Relaxed crystal structures

Sc6GeSe5 (C2/m), relaxed in r2SCAN:
{"group": "C2/m", "cell": {"a": 6.708, "b": 11.624, "c": 6.71, "beta": 109.44}, "sites": [["Sc", "4i", 0.2393, 0, 0.7583], ["Sc", "8j", 0.2404, 0.1602, 0.2417], ["Ge", "2a", 0, 0, 0], ["Se", "2d", 0, 0.5, 0.5], ["Se", "4g", 0, 0.3338, 0], ["Se", "4h", 0, 0.1699, 0.5]]}

Ca4Y2GeSe5 (C2/m), relaxed in r2SCAN:
{"group": "C2/m", "cell": {"a": 7.252, "b": 12.571, "c": 7.249, "beta": 109.34}, "sites": [["Y", "4i", 0.2364, 0, 0.7639], ["Ca", "8j", 0.2474, 0.1625, 0.2467], ["Ge", "2a", 0, 0, 0], ["Se", "2d", 0, 0.5, 0.5], ["Se", "4g", 0, 0.3394, 0], ["Se", "4h", 0, 0.1638, 0.5]]}

NaCa3GeSe3 (I-43m), relaxed in r2SCAN:
{"group": "I-43m", "cell": {"a": 11.87}, "sites": [["Ge", "8c", 0.0768, 0.0768, 0.0768], ["Na", "8c", 0.8483, 0.8483, 0.8483], ["Ca", "24g", 0.1188, 0.1188, 0.3733], ["Se", "24g", 0.869, 0.869, 0.6147]]}

NaCa3GeSe3 (P-42m), relaxed in r2SCAN:
{"group": "P-42m", "cell": {"a": 5.928, "c": 23.618}, "sites": [["Ge", "4n", 0.1533, 0.1533, 0.0389], ["Na", "4n", 0.3083, 0.3083, 0.9314], ["Ca", "4n", 0.2375, 0.2375, 0.1856], ["Se", "4n", 0.2611, 0.2611, 0.8131], ["Se", "4n", 0.2466, 0.2466, 0.3112], ["Ca", "4n", 0.2533, 0.2533, 0.6883], ["Ca", "4n", 0.2493, 0.2493, 0.437], ["Se", "4n", 0.2507, 0.2507, 0.5627]]}

KBa4GeSe4 (P-42m), relaxed in r2SCAN:
{"group": "P-42m", "cell": {"a": 6.635, "c": 32.947}, "sites": [["Ge", "4n", 0.1358, 0.1358, 0.0284], ["K", "4n", 0.3113, 0.3113, 0.9468], ["Ba", "4n", 0.2367, 0.2367, 0.1467], ["Se", "4n", 0.2627, 0.2627, 0.851], ["Se", "4n", 0.2456, 0.2456, 0.247], ["Ba", "4n", 0.2536, 0.2536, 0.7521], ["Ba", "4n", 0.2489, 0.2489, 0.3485], ["Se", "4n", 0.2513, 0.2513, 0.6512], ["Se", "4n", 0.2497, 0.2497, 0.4494], ["Ba", "4n", 0.2502, 0.2502, 0.5504]]}

KBa3GeSe3 (I-43m), no spin, relaxed in r2SCAN:
{"group": "I-43m", "cell": {"a": 13.248}, "sites": [["Ge", "8c", 0.0691, 0.0691, 0.0691], ["K", "8c", 0.8482, 0.8482, 0.8482], ["Ba", "24g", 0.1178, 0.1178, 0.3704], ["Se", "24g", 0.8682, 0.8682, 0.6098]]}

NaSr3GeSe3 (I-43m), relaxed in r2SCAN:
{"group": "I-43m", "cell": {"a": 12.41}, "sites": [["Ge", "8c", 0.0737, 0.0737, 0.0737], ["Na", "8c", 0.8497, 0.8497, 0.8497], ["Sr", "24g", 0.1189, 0.1189, 0.3714], ["Se", "24g", 0.869, 0.869, 0.6178]]}

SrSe (Fm-3m), no spin, relaxed in r2SCAN:
{"group": "Fm-3m", "cell": {"a": 6.274}, "sites": [["Sr", "4a", 0, 0, 0], ["Se", "4b", 0.5, 0.5, 0.5]]}

NaSr5GeSe5 (Cm), relaxed in r2SCAN:
{"group": "Cm", "cell": {"a": 7.651, "b": 13.252, "c": 28.669, "beta": 95.04}, "sites": [["Ge", "2a", 0.0183, 0, 0.0549], ["Ge", "2a", 0.7972, 0, 0.9822], ["Ge", "4b", 0.0921, 0.0983, 0.9819], ["Na", "2a", 0.9599, 0, 0.8899], ["Na", "2a", 0.4192, 0, 0.0353], ["Na", "4b", 0.8073, 0.204, 0.0352], ["Se", "4b", 0.0296, 0.3333, 0.0904], ["Sr", "4b", 0.9659, 0.3333, 0.9109], ["Sr", "2a", 0.7113, 0, 0.1475], ["Sr", "4b", 0.717, 0.3315, 0.1475], ["Se", "2a", 0.3994, 0, 0.2114], ["Se", "4b", 0.4045, 0.3351, 0.2114], ["Sr", "2a", 0.0904, 0, 0.2751], ["Sr", "4b", 0.0902, 0.3333, 0.2745], ["Se", "2a", 0.7774, 0, 0.3387], ["Se", "4b", 0.7783, 0.333, 0.3386], ["Sr", "2a", 0.4655, 0, 0.402], ["Sr", "4b", 0.4655, 0.3333, 0.402], ["Se", "2a", 0.1533, 0, 0.4659], ["Se", "4b", 0.1532, 0.3333, 0.4659], ["Sr", "2a", 0.8407, 0, 0.5292], ["Sr", "4b", 0.8408, 0.3333, 0.5292], ["Se", "2a", 0.5287, 0, 0.5932], ["Se", "4b", 0.5283, 0.3335, 0.5932], ["Sr", "2a", 0.2165, 0, 0.6565], ["Sr", "4b", 0.2157, 0.3331, 0.6565], ["Se", "2a", 0.9038, 0, 0.7208], ["Se", "4b", 0.9036, 0.3333, 0.7203], ["Sr", "2a", 0.5923, 0, 0.7837], ["Sr", "4b", 0.5906, 0.3338, 0.7837], ["Se", "2a", 0.2915, 0, 0.8479], ["Se", "4b", 0.2726, 0.3271, 0.848]]}

NaSr5GeSe5 (Amm2), relaxed in r2SCAN:
{"group": "Amm2", "cell": {"a": 13.224, "b": 17.652, "c": 12.461}, "sites": [["Ge", "4d", 0, 0.0734, 0.9265], ["Ge", "4c", 0.0983, 0, 0.0728], ["Na", "4d", 0, 0.1496, 0.1479], ["Na", "4c", 0.1971, 0, 0.8462], ["Sr", "4d", 0, 0.1201, 0.6261], ["Sr", "4c", 0.1578, 0, 0.3665], ["Sr", "8f", 0.169, 0.2472, 0.8791], ["Sr", "8f", 0.3292, 0.1277, 0.1142], ["Sr", "8f", 0.3331, 0.1237, 0.6189], ["Sr", "2b", 0.5, 0, 0.8688], ["Sr", "2b", 0.5, 0, 0.3665], ["Sr", "4e", 0.5, 0.2516, 0.8649], ["Se", "4d", 0, 0.131, 0.3797], ["Se", "4c", 0.1678, 0, 0.6129], ["Se", "8f", 0.1668, 0.255, 0.1293], ["Se", "8f", 0.3366, 0.1267, 0.8686], ["Se", "8f", 0.329, 0.1231, 0.364], ["Se", "2b", 0.5, 0, 0.1183], ["Se", "2b", 0.5, 0, 0.617], ["Se", "4e", 0.5, 0.2491, 0.1147]]}

NaBaSr4GeSe5 (Amm2), relaxed in r2SCAN:
{"group": "Amm2", "cell": {"a": 13.298, "b": 17.831, "c": 12.65}, "sites": [["Ge", "4d", 0, 0.073, 0.928], ["Ge", "4c", 0.0972, 0, 0.0721], ["Na", "4d", 0, 0.1504, 0.1472], ["Na", "4c", 0.1957, 0, 0.8431], ["Sr", "4d", 0, 0.1183, 0.6229], ["Sr", "4c", 0.1582, 0, 0.372], ["Sr", "8f", 0.1687, 0.2484, 0.8775], ["Ba", "8f", 0.3217, 0.1252, 0.1123], ["Sr", "8f", 0.3334, 0.1234, 0.6177], ["Sr", "2b", 0.5, 0, 0.8644], ["Sr", "2b", 0.5, 0, 0.3681], ["Sr", "4e", 0.5, 0.2515, 0.8632], ["Se", "4d", 0, 0.13, 0.3778], ["Se", "4c", 0.1679, 0, 0.6127], ["Se", "8f", 0.1622, 0.2592, 0.129], ["Se", "8f", 0.3365, 0.1272, 0.8612], ["Se", "8f", 0.3288, 0.1231, 0.3689], ["Se", "2b", 0.5, 0, 0.1178], ["Se", "2b", 0.5, 0, 0.6157], ["Se", "4e", 0.5, 0.2512, 0.1127]]}

NaSr5GeSe5 (Pm), relaxed in r2SCAN:
{"group": "Pm", "cell": {"a": 7.658, "b": 17.537, "c": 10.824, "beta": 89.66}, "sites": [["Ge", "1a", 0.196, 0, 0.049], ["Ge", "1a", 0.0093, 0, 0.8509], ["Ge", "2c", 0.9057, 0.0748, 0.0431], ["Na", "1a", 0.0261, 0, 0.2936], ["Na", "1a", 0.6049, 0, 0.895], ["Na", "2c", 0.2289, 0.1458, 0.8936], ["Sr", "1a", 0.3737, 0, 0.5877], ["Sr", "2c", 0.5299, 0.1198, 0.2454], ["Sr", "2c", 0.8682, 0.1264, 0.5834], ["Sr", "2c", 0.0538, 0.2432, 0.2399], ["Sr", "2c", 0.7132, 0.2444, 0.9023], ["Sr", "2c", 0.3753, 0.25, 0.5743], ["Sr", "2c", 0.2156, 0.373, 0.9062], ["Sr", "2c", 0.5483, 0.3733, 0.2381], ["Sr", "2c", 0.8793, 0.3746, 0.5706], ["Sr", "1b", 0.0474, 0.5, 0.237], ["Sr", "1b", 0.7167, 0.5, 0.9061], ["Sr", "1b", 0.3794, 0.5, 0.5718], ["Se", "1a", 0.6959, 0, 0.4196], ["Se", "2c", 0.535, 0.1277, 0.7385], ["Se", "2c", 0.2059, 0.1229, 0.4183], ["Se", "2c", 0.3879, 0.2464, 0.0764], ["Se", "2c", 0.0413, 0.2525, 0.7379], ["Se", "2c", 0.713, 0.2449, 0.4007], ["Se", "2c", 0.8832, 0.3696, 0.073], ["Se", "2c", 0.5486, 0.3745, 0.7398], ["Se", "2c", 0.2118, 0.3737, 0.4024], ["Se", "1b", 0.3824, 0.5, 0.0718], ["Se", "1b", 0.0481, 0.5, 0.7391], ["Se", "1b", 0.7127, 0.5, 0.4039]]}

NaSr5GeSe5 (Pm), relaxed in r2SCANh:
{"group": "Pm", "cell": {"a": 7.656, "b": 17.519, "c": 10.818, "beta": 89.65}, "sites": [["Ge", "1a", 0.196, 0, 0.049], ["Ge", "1a", 0.0099, 0, 0.8516], ["Ge", "2c", 0.9067, 0.0746, 0.0431], ["Na", "1a", 0.028, 0, 0.2938], ["Na", "1a", 0.6059, 0, 0.895], ["Na", "2c", 0.2305, 0.1458, 0.8936], ["Sr", "1a", 0.3756, 0, 0.5874], ["Sr", "2c", 0.532, 0.1199, 0.2455], ["Sr", "2c", 0.8699, 0.1264, 0.5835], ["Sr", "2c", 0.0558, 0.2431, 0.2399], ["Sr", "2c", 0.7149, 0.2442, 0.9024], ["Sr", "2c", 0.377, 0.25, 0.5743], ["Sr", "2c", 0.2174, 0.373, 0.9062], ["Sr", "2c", 0.55, 0.3733, 0.2381], ["Sr", "2c", 0.881, 0.3746, 0.5707], ["Sr", "1b", 0.0491, 0.5, 0.2369], ["Sr", "1b", 0.7184, 0.5, 0.9061], ["Sr", "1b", 0.3811, 0.5, 0.5719], ["Se", "1a", 0.6978, 0, 0.4195], ["Se", "2c", 0.5364, 0.1277, 0.7385], ["Se", "2c", 0.2078, 0.1228, 0.4183], ["Se", "2c", 0.3897, 0.2464, 0.0764], ["Se", "2c", 0.043, 0.2524, 0.7379], ["Se", "2c", 0.7148, 0.2449, 0.4007], ["Se", "2c", 0.8849, 0.3695, 0.073], ["Se", "2c", 0.5504, 0.3745, 0.7398], ["Se", "2c", 0.2135, 0.3738, 0.4025], ["Se", "1b", 0.3841, 0.5, 0.0718], ["Se", "1b", 0.0499, 0.5, 0.7391], ["Se", "1b", 0.7146, 0.5, 0.4039]]}

NaSr5GeSe5 (C2), no spin, relaxed in r2SCAN:
{"group": "C2", "cell": {"a": 19.753, "b": 12.461, "c": 12.465, "beta": 108.48}, "sites": [["Ge", "4c", 0.0485, 0.0735, 0.9503], ["Ge", "4c", 0.0492, 0.9267, 0.0977], ["Na", "4c", 0.0993, 0.1513, 0.1988], ["Na", "4c", 0.1008, 0.8517, 0.9009], ["Sr", "4c", 0.0786, 0.3732, 0.9206], ["Sr", "4c", 0.0804, 0.6312, 0.1585], ["Sr", "4c", 0.0803, 0.1246, 0.6681], ["Sr", "4c", 0.0796, 0.8854, 0.4104], ["Sr", "4c", 0.0843, 0.3801, 0.4188], ["Sr", "4c", 0.0826, 0.6293, 0.6648], ["Sr", "4c", 0.2506, 0.1179, 0.0072], ["Sr", "4c", 0.2501, 0.1305, 0.5032], ["Sr", "4c", 0.2514, 0.8817, 0.2429], ["Sr", "4c", 0.2499, 0.878, 0.7472], ["Se", "4c", 0.085, 0.3845, 0.171], ["Se", "4c", 0.0847, 0.62, 0.9148], ["Se", "4c", 0.0845, 0.8785, 0.6603], ["Se", "4c", 0.0843, 0.1318, 0.424], ["Se", "4c", 0.0828, 0.3753, 0.6707], ["Se", "4c", 0.0833, 0.6338, 0.4107], ["Se", "4c", 0.2531, 0.1284, 0.2551], ["Se", "4c", 0.2497, 0.1314, 0.7566], ["Se", "4c", 0.2568, 0.8674, 0.9996], ["Se", "4c", 0.2472, 0.8804, 0.4912]]}

NaSr5GeSe5 (P-42m), relaxed in r2SCAN:
{"group": "P-42m", "cell": {"a": 6.26, "c": 37.021}, "sites": [["Ge", "4n", 0.1455, 0.1455, 0.0249], ["Na", "4n", 0.2976, 0.2976, 0.9563], ["Sr", "4n", 0.2371, 0.2371, 0.1182], ["Se", "4n", 0.263, 0.263, 0.8804], ["Se", "4n", 0.246, 0.246, 0.203], ["Sr", "4n", 0.2536, 0.2536, 0.7966], ["Sr", "4n", 0.2489, 0.2489, 0.2879], ["Se", "4n", 0.2512, 0.2512, 0.7119], ["Se", "4n", 0.2497, 0.2497, 0.3728], ["Sr", "4n", 0.2503, 0.2503, 0.6272], ["Sr", "4n", 0.2499, 0.2499, 0.4576], ["Se", "4n", 0.2501, 0.2501, 0.5424]]}

NaSr5GeSe5 (P2), relaxed in r2SCAN:
{"group": "P2", "cell": {"a": 6.263, "b": 6.268, "c": 36.989, "beta": 89.05}, "sites": [["Ge", "2e", 0.1545, 0.1455, 0.0229], ["Ge", "2e", 0.8602, 0.86, 0.0262], ["Na", "2e", 0.3494, 0.7529, 0.0429], ["Na", "2e", 0.7742, 0.3748, 0.0434], ["Sr", "2e", 0.2758, 0.275, 0.1181], ["Sr", "2e", 0.799, 0.8031, 0.118], ["Se", "2e", 0.2989, 0.7747, 0.1192], ["Se", "2e", 0.7752, 0.3023, 0.1192], ["Se", "2e", 0.2754, 0.2846, 0.2027], ["Se", "2e", 0.7826, 0.7931, 0.2029], ["Sr", "2e", 0.2822, 0.785, 0.2032], ["Sr", "2e", 0.7758, 0.2927, 0.2032], ["Sr", "2e", 0.2698, 0.2877, 0.2878], ["Sr", "2e", 0.7717, 0.7899, 0.2878], ["Se", "2e", 0.2718, 0.7876, 0.2879], ["Se", "2e", 0.7697, 0.29, 0.2879], ["Se", "2e", 0.2621, 0.2884, 0.3727], ["Se", "2e", 0.7627, 0.7891, 0.3727], ["Sr", "2e", 0.2627, 0.7885, 0.3727], ["Sr", "2e", 0.7622, 0.2891, 0.3727], ["Sr", "2e", 0.2541, 0.2887, 0.4576], ["Sr", "2e", 0.7542, 0.7889, 0.4576], ["Se", "2e", 0.2542, 0.7887, 0.4576], ["Se", "2e", 0.7541, 0.2889, 0.4576]]}
